Relaxed surfaces of GaCr5 (P-3m1)

Miller indices refer to the conventional cell with roughly a = 4.2 Å, c = 5.2 Å. A slab's termination, or an adsorbate's site, needn't be the most stable one. Unless it was free, the lattice is the bulk crystal's, which may come from another functional.

A (11-20) slab (25 Cr and 5 Ga atoms, net moment 17.9 μB), relaxed in r2SCAN:
30
Lattice="5.1859 0 0 0 7.2873 0 0 0 22.6947" pbc="T T F"
Ga 0 0 7.057
Cr 2.593 0 7.112
Cr 4.215 2.43 7.074
Cr 0.971 4.858 7.074
Cr 1.634 2.388 7.165
Cr 3.552 4.899 7.165
Cr 0.909 1.209 9.242
Cr 3.5 1.21 9.228
Ga 0 3.644 9.217
Cr 2.593 3.644 9.219
Cr 1.685 6.077 9.228
Cr 4.277 6.078 9.242
Ga 0 0 11.347
Cr 2.593 0 11.347
Cr 1.707 2.431 11.347
Cr 4.274 2.434 11.347
Cr 0.912 4.853 11.347
Cr 3.479 4.856 11.347
Cr 0.909 1.209 13.453
Cr 3.5 1.21 13.467
Ga 0 3.644 13.478
Cr 2.593 3.644 13.475
Cr 1.685 6.077 13.467
Cr 4.277 6.078 13.453
Cr 1.634 2.388 15.53
Cr 3.552 4.899 15.53
Ga 0 0 15.638
Cr 2.593 0 15.583
Cr 4.215 2.43 15.621
Cr 0.971 4.858 15.621

A (11-20) slab with H added as an adsorbate (50 Cr, 10 Ga and 1 H atoms, net moment 35.6 μB), relaxed in r2SCAN with the first 36 atoms held:
61
Lattice="5.1859 7.2873 0 -5.1859 7.2873 0 0 0 22.6947" pbc="T T F"
Ga 0 0 5.807
Cr -0.971 2.43 5.824
Cr 0.971 4.858 5.824
Ga 0 7.287 5.807
Cr -0.971 9.717 5.824
Cr 0.971 12.145 5.824
Cr 1.634 2.388 5.915
Cr -1.634 4.899 5.915
Cr -2.593 7.287 5.862
Cr 2.593 7.287 5.862
Cr 1.634 9.676 5.915
Cr -1.634 12.186 5.915
Cr -2.593 3.644 7.969
Ga 0 3.644 7.967
Cr 2.593 3.644 7.969
Cr -3.501 6.077 7.978
Cr -0.909 6.078 7.992
Cr 1.685 6.077 7.978
Cr 4.277 6.078 7.992
Cr -4.277 8.496 7.992
Cr -1.685 8.498 7.978
Cr 0.909 8.496 7.992
Cr 3.501 8.498 7.978
Ga 0 10.931 7.967
Ga 0 0 10.097
Cr -0.912 2.434 10.097
Cr 1.707 2.431 10.097
Cr -1.707 4.856 10.097
Cr 0.912 4.853 10.097
Cr -2.593 7.287 10.097
Ga 0 7.287 10.097
Cr 2.593 7.287 10.097
Cr -0.912 9.722 10.097
Cr 1.707 9.719 10.097
Cr -1.707 12.143 10.097
Cr 0.912 12.14 10.097
Cr -2.593 3.645 12.228
Ga -0.001 3.645 12.228
Cr 2.592 3.644 12.223
Cr -3.501 6.077 12.221
Cr -0.909 6.08 12.207
Cr 1.692 6.074 12.223
Cr 4.275 6.075 12.199
Cr -4.273 8.497 12.2
Cr -1.684 8.494 12.219
Cr 0.909 8.497 12.203
Cr 3.507 8.491 12.212
Ga 0.002 10.927 12.217
Cr 1.65 2.395 14.276
Cr -1.659 4.888 14.28
Cr -2.594 7.288 14.321
Cr 2.593 7.274 14.324
Cr 1.655 9.666 14.276
Cr -1.668 12.187 14.283
Cr -0.958 2.429 14.368
Cr 0.958 4.863 14.365
Ga -0.002 7.305 14.386
Cr -0.957 9.741 14.383
Cr 0.93 12.127 14.382
Ga -0.001 14.568 14.371
H -0.487 11.298 15.362

A (11-20) slab with H added as an adsorbate (50 Cr, 10 Ga and 1 H atoms, net moment 35.2 μB), relaxed in r2SCAN with the first 36 atoms held:
61
Lattice="5.1859 7.2873 0 -5.1859 7.2873 0 0 0 22.6947" pbc="T T F"
Ga 0 0 5.807
Cr -0.971 2.43 5.824
Cr 0.971 4.858 5.824
Ga 0 7.287 5.807
Cr -0.971 9.717 5.824
Cr 0.971 12.145 5.824
Cr 1.634 2.388 5.915
Cr -1.634 4.899 5.915
Cr -2.593 7.287 5.862
Cr 2.593 7.287 5.862
Cr 1.634 9.676 5.915
Cr -1.634 12.186 5.915
Cr -2.593 3.644 7.969
Ga 0 3.644 7.967
Cr 2.593 3.644 7.969
Cr -3.501 6.077 7.978
Cr -0.909 6.078 7.992
Cr 1.685 6.077 7.978
Cr 4.277 6.078 7.992
Cr -4.277 8.496 7.992
Cr -1.685 8.498 7.978
Cr 0.909 8.496 7.992
Cr 3.501 8.498 7.978
Ga 0 10.931 7.967
Ga 0 0 10.097
Cr -0.912 2.434 10.097
Cr 1.707 2.431 10.097
Cr -1.707 4.856 10.097
Cr 0.912 4.853 10.097
Cr -2.593 7.287 10.097
Ga 0 7.287 10.097
Cr 2.593 7.287 10.097
Cr -0.912 9.722 10.097
Cr 1.707 9.719 10.097
Cr -1.707 12.143 10.097
Cr 0.912 12.14 10.097
Cr -2.585 3.641 12.226
Ga 0.011 3.637 12.238
Cr -3.495 6.076 12.223
Cr -0.91 6.072 12.2
Cr 1.69 6.072 12.218
Cr 4.282 6.071 12.199
Cr -4.27 8.495 12.203
Cr -1.681 8.492 12.199
Cr 0.915 8.495 12.202
Cr 3.506 8.494 12.217
Cr -2.586 10.928 12.22
Ga 0.008 10.927 12.237
Cr 1.655 2.401 14.276
Cr -1.626 4.896 14.266
Cr -2.566 7.309 14.35
Cr 2.61 7.282 14.33
Cr 1.641 9.673 14.271
Cr -1.626 12.165 14.27
Cr -0.938 2.429 14.365
Cr 0.978 4.839 14.363
Ga -5.169 7.278 14.365
Ga 0.029 7.266 14.356
Cr -0.968 9.685 14.357
Cr 0.982 12.137 14.384
H -2.326 8.907 15.403

A (11-20) slab with H added as an adsorbate (50 Cr, 10 Ga and 1 H atoms, net moment 35.3 μB), relaxed in r2SCAN with the first 36 atoms held:
61
Lattice="5.1859 7.2873 0 -5.1859 7.2873 0 0 0 22.6947" pbc="T T F"
Ga 0 0 5.807
Cr -0.971 2.43 5.824
Cr 0.971 4.858 5.824
Ga 0 7.287 5.807
Cr -0.971 9.717 5.824
Cr 0.971 12.145 5.824
Cr 1.634 2.388 5.915
Cr -1.634 4.899 5.915
Cr -2.593 7.287 5.862
Cr 2.593 7.287 5.862
Cr 1.634 9.676 5.915
Cr -1.634 12.186 5.915
Cr -2.593 3.644 7.969
Ga 0 3.644 7.967
Cr 2.593 3.644 7.969
Cr -3.501 6.077 7.978
Cr -0.909 6.078 7.992
Cr 1.685 6.077 7.978
Cr 4.277 6.078 7.992
Cr -4.277 8.496 7.992
Cr -1.685 8.498 7.978
Cr 0.909 8.496 7.992
Cr 3.501 8.498 7.978
Ga 0 10.931 7.967
Ga 0 0 10.097
Cr -0.912 2.434 10.097
Cr 1.707 2.431 10.097
Cr -1.707 4.856 10.097
Cr 0.912 4.853 10.097
Cr -2.593 7.287 10.097
Ga 0 7.287 10.097
Cr 2.593 7.287 10.097
Cr -0.912 9.722 10.097
Cr 1.707 9.719 10.097
Cr -1.707 12.143 10.097
Cr 0.912 12.14 10.097
Cr 2.585 3.649 12.225
Ga -0.011 3.653 12.228
Cr -3.504 6.081 12.212
Cr -0.914 6.081 12.21
Cr 1.681 6.086 12.215
Cr 4.283 6.076 12.21
Cr -4.28 8.499 12.201
Cr -1.686 8.498 12.219
Cr 0.908 8.498 12.205
Cr 3.494 8.5 12.216
Ga -0.01 10.924 12.225
Cr 2.585 10.932 12.201
Cr 1.633 2.402 14.272
Cr -1.707 4.858 14.297
Cr -2.596 7.295 14.323
Cr 2.584 7.315 14.328
Cr 1.657 9.736 14.296
Cr -1.65 12.197 14.269
Cr 0.923 12.157 14.336
Cr -0.95 2.42 14.351
Cr 0.932 4.867 14.366
Ga -0.005 7.3 14.382
Ga 5.181 7.285 14.39
Cr -0.971 9.727 14.374
H 2.114 11.29 15.379

A (11-20) slab with OH added as an adsorbate (50 Cr, 10 Ga, 1 H and 1 O atoms, net moment 34.9 μB), relaxed in r2SCAN with the first 36 atoms held:
62
Lattice="5.1859 7.2873 0 -5.1859 7.2873 0 0 0 22.6947" pbc="T T F"
Ga 0 0 5.807
Cr -0.971 2.43 5.824
Cr 0.971 4.858 5.824
Ga 0 7.287 5.807
Cr -0.971 9.717 5.824
Cr 0.971 12.145 5.824
Cr 1.634 2.388 5.915
Cr -1.634 4.899 5.915
Cr -2.593 7.287 5.862
Cr 2.593 7.287 5.862
Cr 1.634 9.676 5.915
Cr -1.634 12.186 5.915
Cr -2.593 3.644 7.969
Ga 0 3.644 7.967
Cr 2.593 3.644 7.969
Cr -3.501 6.077 7.978
Cr -0.909 6.078 7.992
Cr 1.685 6.077 7.978
Cr 4.277 6.078 7.992
Cr -4.277 8.496 7.992
Cr -1.685 8.498 7.978
Cr 0.909 8.496 7.992
Cr 3.501 8.498 7.978
Ga 0 10.931 7.967
Ga 0 0 10.097
Cr -0.912 2.434 10.097
Cr 1.707 2.431 10.097
Cr -1.707 4.856 10.097
Cr 0.912 4.853 10.097
Cr -2.593 7.287 10.097
Ga 0 7.287 10.097
Cr 2.593 7.287 10.097
Cr -0.912 9.722 10.097
Cr 1.707 9.719 10.097
Cr -1.707 12.143 10.097
Cr 0.912 12.14 10.097
Cr -2.582 3.639 12.226
Ga 0.014 3.635 12.24
Cr -3.493 6.072 12.227
Cr -0.918 6.067 12.195
Cr 1.691 6.076 12.206
Cr 4.285 6.065 12.194
Cr -4.26 8.495 12.213
Cr -1.675 8.489 12.199
Cr 0.923 8.501 12.198
Cr 3.513 8.491 12.21
Cr -2.586 10.922 12.224
Ga 0.011 10.923 12.243
Cr 1.623 2.451 14.307
Cr 0.985 4.838 14.349
Cr -1.627 4.895 14.268
Ga 0.076 7.236 14.325
Ga -5.154 7.261 14.345
Cr 2.632 7.281 14.32
Cr 1.657 9.669 14.27
Cr -1.617 12.159 14.252
Cr -0.931 2.421 14.359
Cr -2.513 7.299 14.371
Cr -0.906 9.656 14.383
Cr 0.987 12.127 14.403
O -2.336 8.933 15.654
H -2.414 8.99 16.609

A (11-20) slab with OH added as an adsorbate (50 Cr, 10 Ga, 1 H and 1 O atoms, net moment 35.1 μB), relaxed in r2SCAN with the first 36 atoms held:
62
Lattice="5.1859 7.2873 0 -5.1859 7.2873 0 0 0 22.6947" pbc="T T F"
Ga 0 0 5.807
Cr -0.971 2.43 5.824
Cr 0.971 4.858 5.824
Ga 0 7.287 5.807
Cr -0.971 9.717 5.824
Cr 0.971 12.145 5.824
Cr 1.634 2.388 5.915
Cr -1.634 4.899 5.915
Cr -2.593 7.287 5.862
Cr 2.593 7.287 5.862
Cr 1.634 9.676 5.915
Cr -1.634 12.186 5.915
Cr -2.593 3.644 7.969
Ga 0 3.644 7.967
Cr 2.593 3.644 7.969
Cr -3.501 6.077 7.978
Cr -0.909 6.078 7.992
Cr 1.685 6.077 7.978
Cr 4.277 6.078 7.992
Cr -4.277 8.496 7.992
Cr -1.685 8.498 7.978
Cr 0.909 8.496 7.992
Cr 3.501 8.498 7.978
Ga 0 10.931 7.967
Ga 0 0 10.097
Cr -0.912 2.434 10.097
Cr 1.707 2.431 10.097
Cr -1.707 4.856 10.097
Cr 0.912 4.853 10.097
Cr -2.593 7.287 10.097
Ga 0 7.287 10.097
Cr 2.593 7.287 10.097
Cr -0.912 9.722 10.097
Cr 1.707 9.719 10.097
Cr -1.707 12.143 10.097
Cr 0.912 12.14 10.097
Ga 0.002 3.644 12.224
Cr -2.59 3.652 12.225
Cr -3.501 6.074 12.227
Cr -0.914 6.081 12.202
Cr 1.692 6.073 12.214
Cr 4.274 6.07 12.203
Cr -4.263 8.498 12.192
Cr -1.68 8.492 12.22
Cr 0.902 8.495 12.199
Cr 3.514 8.488 12.201
Cr -2.587 10.93 12.23
Ga 0.005 10.932 12.219
Cr 1.705 9.636 14.221
Cr 1.66 2.391 14.258
Cr -1.666 4.883 14.274
Cr 3.432 4.931 14.317
Ga -5.171 7.288 14.331
Cr -2.591 7.287 14.341
Cr 2.602 7.27 14.31
Cr -0.943 2.429 14.362
Cr 0.942 4.86 14.351
Ga 0.005 7.294 14.38
Cr -0.883 9.737 14.41
Cr 0.936 12.074 14.433
O -0.587 11.361 15.676
H -0.715 11.449 16.625

A (11-20) slab with OH added as an adsorbate (50 Cr, 10 Ga, 1 H and 1 O atoms, net moment 35.6 μB), relaxed in r2SCAN with the first 36 atoms held:
62
Lattice="5.1859 7.2873 0 -5.1859 7.2873 0 0 0 22.6947" pbc="T T F"
Ga 0 0 5.807
Cr -0.971 2.43 5.824
Cr 0.971 4.858 5.824
Ga 0 7.287 5.807
Cr -0.971 9.717 5.824
Cr 0.971 12.145 5.824
Cr 1.634 2.388 5.915
Cr -1.634 4.899 5.915
Cr -2.593 7.287 5.862
Cr 2.593 7.287 5.862
Cr 1.634 9.676 5.915
Cr -1.634 12.186 5.915
Cr -2.593 3.644 7.969
Ga 0 3.644 7.967
Cr 2.593 3.644 7.969
Cr -3.501 6.077 7.978
Cr -0.909 6.078 7.992
Cr 1.685 6.077 7.978
Cr 4.277 6.078 7.992
Cr -4.277 8.496 7.992
Cr -1.685 8.498 7.978
Cr 0.909 8.496 7.992
Cr 3.501 8.498 7.978
Ga 0 10.931 7.967
Ga 0 0 10.097
Cr -0.912 2.434 10.097
Cr 1.707 2.431 10.097
Cr -1.707 4.856 10.097
Cr 0.912 4.853 10.097
Cr -2.593 7.287 10.097
Ga 0 7.287 10.097
Cr 2.593 7.287 10.097
Cr -0.912 9.722 10.097
Cr 1.707 9.719 10.097
Cr -1.707 12.143 10.097
Cr 0.912 12.14 10.097
Cr 2.589 3.648 12.216
Ga 0 3.656 12.213
Cr -3.502 6.075 12.226
Cr -0.911 6.081 12.215
Cr 1.684 6.083 12.211
Cr 4.287 6.073 12.208
Cr -4.279 8.501 12.198
Cr -1.683 8.496 12.209
Cr 0.911 8.492 12.209
Cr 3.491 8.497 12.217
Ga -0.004 10.922 12.224
Cr 2.584 10.933 12.218
Cr -0.901 2.399 14.332
Cr 1.65 2.405 14.267
Cr 0.939 4.863 14.35
Cr -2.584 7.311 14.301
Cr 2.595 7.297 14.319
Cr -1.656 12.179 14.261
Cr -1.672 4.872 14.376
Ga -5.18 7.285 14.397
Ga 0.006 7.292 14.411
Cr -0.968 9.71 14.351
Cr 1.686 9.692 14.356
Cr 0.859 12.172 14.352
O 2.085 11.294 15.664
H 1.977 11.368 16.617

A (11-20) slab (50 Cr and 10 Ga atoms, net moment 35.7 μB), relaxed in r2SCAN with the first 36 atoms held:
60
Lattice="5.1859 7.2873 0 -5.1859 7.2873 0 0 0 22.6947" pbc="T T F"
Ga 0 0 5.807
Cr -0.971 2.43 5.824
Cr 0.971 4.858 5.824
Ga 0 7.287 5.807
Cr -0.971 9.717 5.824
Cr 0.971 12.145 5.824
Cr 1.634 2.388 5.915
Cr -1.634 4.899 5.915
Cr -2.593 7.287 5.862
Cr 2.593 7.287 5.862
Cr 1.634 9.676 5.915
Cr -1.634 12.186 5.915
Cr -2.593 3.644 7.969
Ga 0 3.644 7.967
Cr 2.593 3.644 7.969
Cr -3.501 6.077 7.978
Cr -0.909 6.078 7.992
Cr 1.685 6.077 7.978
Cr 4.277 6.078 7.992
Cr -4.277 8.496 7.992
Cr -1.685 8.498 7.978
Cr 0.909 8.496 7.992
Cr 3.501 8.498 7.978
Ga 0 10.931 7.967
Ga 0 0 10.097
Cr -0.912 2.434 10.097
Cr 1.707 2.431 10.097
Cr -1.707 4.856 10.097
Cr 0.912 4.853 10.097
Cr -2.593 7.287 10.097
Ga 0 7.287 10.097
Cr 2.593 7.287 10.097
Cr -0.912 9.722 10.097
Cr 1.707 9.719 10.097
Cr -1.707 12.143 10.097
Cr 0.912 12.14 10.097
Cr -2.589 3.641 12.226
Ga 0.004 3.64 12.229
Cr -3.496 6.075 12.219
Cr -0.904 6.076 12.204
Cr 1.691 6.075 12.217
Cr 4.281 6.077 12.203
Cr -4.273 8.493 12.205
Cr -1.682 8.494 12.217
Cr 0.912 8.493 12.204
Cr 3.504 8.495 12.216
Cr -2.589 10.928 12.227
Ga 0.005 10.929 12.229
Cr 1.64 2.384 14.283
Cr -1.626 4.895 14.282
Cr -2.588 7.284 14.333
Cr 2.599 7.283 14.331
Cr 1.641 9.671 14.282
Cr -1.624 12.184 14.281
Cr -0.966 2.426 14.369
Cr 0.978 4.854 14.369
Ga -5.18 7.282 14.387
Ga 0.006 7.284 14.388
Cr -0.966 9.714 14.37
Cr 0.979 12.14 14.373
